Relaxed surfaces of TeMnAg2O6 (P-31c)

Miller indices refer to the conventional cell with roughly a = 5.1 Å, c = 11.0 Å. A slab's termination, or an adsorbate's site, needn't be the most stable one. Unless it was free, the lattice is the bulk crystal's, which may come from another functional.

A (0001) slab (8 Ag, 4 Mn, 24 O and 4 Te atoms), relaxed in r2SCAN:
40
Lattice="5.1156 0 0 0 8.859 0 0 0 24.8317" pbc="T T F"
Ag 5.106 2.951 7.55
Ag 2.549 7.381 7.55
O 1.554 0.275 8.517
O 4.084 1.212 8.516
O 2.009 2.934 8.515
O 4.112 4.705 8.517
O 1.526 5.642 8.516
O 4.566 7.364 8.515
Mn 2.548 1.474 9.579
Te 2.548 4.427 9.626
Mn 5.105 5.904 9.579
Te 5.105 8.857 9.626
O 3.483 0.206 10.672
O 0.98 1.298 10.673
O 3.177 2.918 10.674
O 0.925 4.635 10.672
O 3.538 5.727 10.673
O 0.619 7.348 10.674
Ag 5.105 2.952 12.06
Ag 2.547 7.382 12.06
Ag 2.55 1.477 12.771
Ag 5.108 5.907 12.771
O 4.479 1.511 14.158
O 1.56 3.132 14.159
O 4.173 4.224 14.16
O 1.921 5.941 14.158
O 4.117 7.561 14.159
O 1.615 8.653 14.16
Te 5.108 0.002 15.205
Te 2.55 4.432 15.205
Mn 5.108 2.955 15.253
Mn 2.55 7.385 15.253
O 0.531 1.495 16.316
O 3.572 3.217 16.316
O 0.986 4.154 16.315
O 3.089 5.925 16.316
O 1.014 7.647 16.316
O 3.544 8.584 16.315
Ag 2.549 1.478 17.282
Ag 5.107 5.908 17.282

A (0001) slab with CO added as an adsorbate (8 Ag, 1 C, 4 Mn, 25 O and 4 Te atoms), relaxed in r2SCAN with the first 28 atoms held:
42
Lattice="5.1156 0 0 0 8.859 0 0 0 24.8317" pbc="T T F"
Ag 5.106 2.951 6.3
Ag 2.549 7.381 6.3
O 1.554 0.275 7.267
O 4.084 1.212 7.266
O 2.009 2.934 7.265
O 4.112 4.705 7.267
O 1.526 5.642 7.266
O 4.566 7.364 7.265
Mn 2.548 1.474 8.329
Mn 5.105 5.904 8.329
Te 2.548 4.427 8.376
Te 5.105 8.857 8.376
O 3.483 0.206 9.422
O 0.98 1.298 9.423
O 3.177 2.918 9.424
O 0.925 4.635 9.422
O 3.538 5.727 9.423
O 0.619 7.348 9.424
Ag 5.105 2.952 10.81
Ag 2.547 7.382 10.81
Ag 2.55 1.477 11.521
Ag 5.108 5.907 11.521
O 4.479 1.511 12.908
O 1.56 3.132 12.909
O 4.173 4.224 12.91
O 1.921 5.941 12.908
O 4.117 7.561 12.909
O 1.615 8.653 12.91
Te 5.106 0.01 13.954
Mn 5.113 2.947 14
Te 2.551 4.423 13.958
Mn 2.545 7.395 14
O 0.622 1.493 15.027
O 3.535 3.145 15.034
O 3.512 8.664 15.031
O 0.978 4.154 15.063
O 3.09 5.921 15.07
O 1.001 7.645 15.063
Ag 5.108 5.905 16.029
Ag 2.531 1.486 16.281
C 2.596 1.431 18.262
O 2.645 1.362 19.392

A (0001) slab with CO added as an adsorbate (8 Ag, 1 C, 4 Mn, 25 O and 4 Te atoms), relaxed in r2SCAN with the first 28 atoms held:
42
Lattice="5.1156 0 0 0 8.859 0 0 0 24.8317" pbc="T T F"
Ag 5.106 2.951 6.3
Ag 2.549 7.381 6.3
O 1.554 0.275 7.267
O 4.084 1.212 7.266
O 2.009 2.934 7.265
O 4.112 4.705 7.267
O 1.526 5.642 7.266
O 4.566 7.364 7.265
Mn 2.548 1.474 8.329
Mn 5.105 5.904 8.329
Te 2.548 4.427 8.376
Te 5.105 8.857 8.376
O 3.483 0.206 9.422
O 0.98 1.298 9.423
O 3.177 2.918 9.424
O 0.925 4.635 9.422
O 3.538 5.727 9.423
O 0.619 7.348 9.424
Ag 5.105 2.952 10.81
Ag 2.547 7.382 10.81
Ag 2.55 1.477 11.521
Ag 5.108 5.907 11.521
O 4.479 1.511 12.908
O 1.56 3.132 12.909
O 4.173 4.224 12.91
O 1.921 5.941 12.908
O 4.117 7.561 12.909
O 1.615 8.653 12.91
Mn 0.075 2.878 13.9
Mn 2.606 7.447 14.022
Te 0.02 8.833 13.959
Te 2.627 4.564 14.052
O 0.707 1.492 14.957
O 3.348 6.135 15.028
O 3.532 8.756 15
O 1.032 7.638 15.082
O 4.566 3.658 15.465
Ag 2.456 1.65 16.207
Ag 0.46 6.001 16.306
C 4.734 3.389 16.82
O 4.097 2.448 17.319
O 0.396 4.168 17.415

A (0001) slab (8 Ag, 4 Mn, 24 O and 4 Te atoms), relaxed in HSE06+D4 with the first 28 atoms held:
40
Lattice="5.1156 0 0 0 8.859 0 0 0 24.8317" pbc="T T F"
Ag 5.106 2.951 6.3
Ag 2.549 7.381 6.3
O 1.554 0.275 7.267
O 4.084 1.212 7.266
O 2.009 2.934 7.265
O 4.112 4.705 7.267
O 1.526 5.642 7.266
O 4.566 7.364 7.265
Mn 2.548 1.474 8.329
Mn 5.105 5.904 8.329
Te 2.548 4.427 8.376
Te 5.105 8.857 8.376
O 3.483 0.206 9.422
O 0.98 1.298 9.423
O 3.177 2.918 9.424
O 0.925 4.635 9.422
O 3.538 5.727 9.423
O 0.619 7.348 9.424
Ag 5.105 2.952 10.81
Ag 2.547 7.382 10.81
Ag 2.55 1.477 11.521
Ag 5.108 5.907 11.521
O 4.479 1.511 12.908
O 1.56 3.132 12.909
O 4.173 4.224 12.91
O 1.921 5.941 12.908
O 4.117 7.561 12.909
O 1.615 8.653 12.91
Te 5.108 0.002 13.933
Te 2.55 4.432 13.933
Mn 5.108 2.955 13.987
Mn 2.55 7.385 13.987
O 0.535 1.49 15.027
O 3.566 3.217 15.027
O 0.99 4.16 15.026
O 3.093 5.919 15.027
O 1.008 7.646 15.027
O 3.547 8.589 15.026
Ag 2.55 1.479 16.032
Ag 5.107 5.908 16.032

A (0001) slab with CO added as an adsorbate (8 Ag, 1 C, 4 Mn, 25 O and 4 Te atoms), relaxed in HSE06+D4 with the first 28 atoms held:
42
Lattice="5.1156 0 0 0 8.859 0 0 0 24.8317" pbc="T T F"
Ag 5.106 2.951 6.3
Ag 2.549 7.381 6.3
O 1.554 0.275 7.267
O 4.084 1.212 7.266
O 2.009 2.934 7.265
O 4.112 4.705 7.267
O 1.526 5.642 7.266
O 4.566 7.364 7.265
Mn 2.548 1.474 8.329
Mn 5.105 5.904 8.329
Te 2.548 4.427 8.376
Te 5.105 8.857 8.376
O 3.483 0.206 9.422
O 0.98 1.298 9.423
O 3.177 2.918 9.424
O 0.925 4.635 9.422
O 3.538 5.727 9.423
O 0.619 7.348 9.424
Ag 5.105 2.952 10.81
Ag 2.547 7.382 10.81
Ag 2.55 1.477 11.521
Ag 5.108 5.907 11.521
O 4.479 1.511 12.908
O 1.56 3.132 12.909
O 4.173 4.224 12.91
O 1.921 5.941 12.908
O 4.117 7.561 12.909
O 1.615 8.653 12.91
Te 5.107 0.009 13.931
Te 2.551 4.425 13.934
Mn 5.112 2.949 13.983
Mn 2.547 7.393 13.983
O 0.604 1.49 14.997
O 3.538 3.16 15
O 0.984 4.16 15.025
O 3.095 5.916 15.029
O 0.998 7.645 15.025
O 3.522 8.651 15
Ag 5.109 5.906 16.029
Ag 2.54 1.49 16.224
C 2.599 1.43 18.232
O 2.657 1.371 19.354
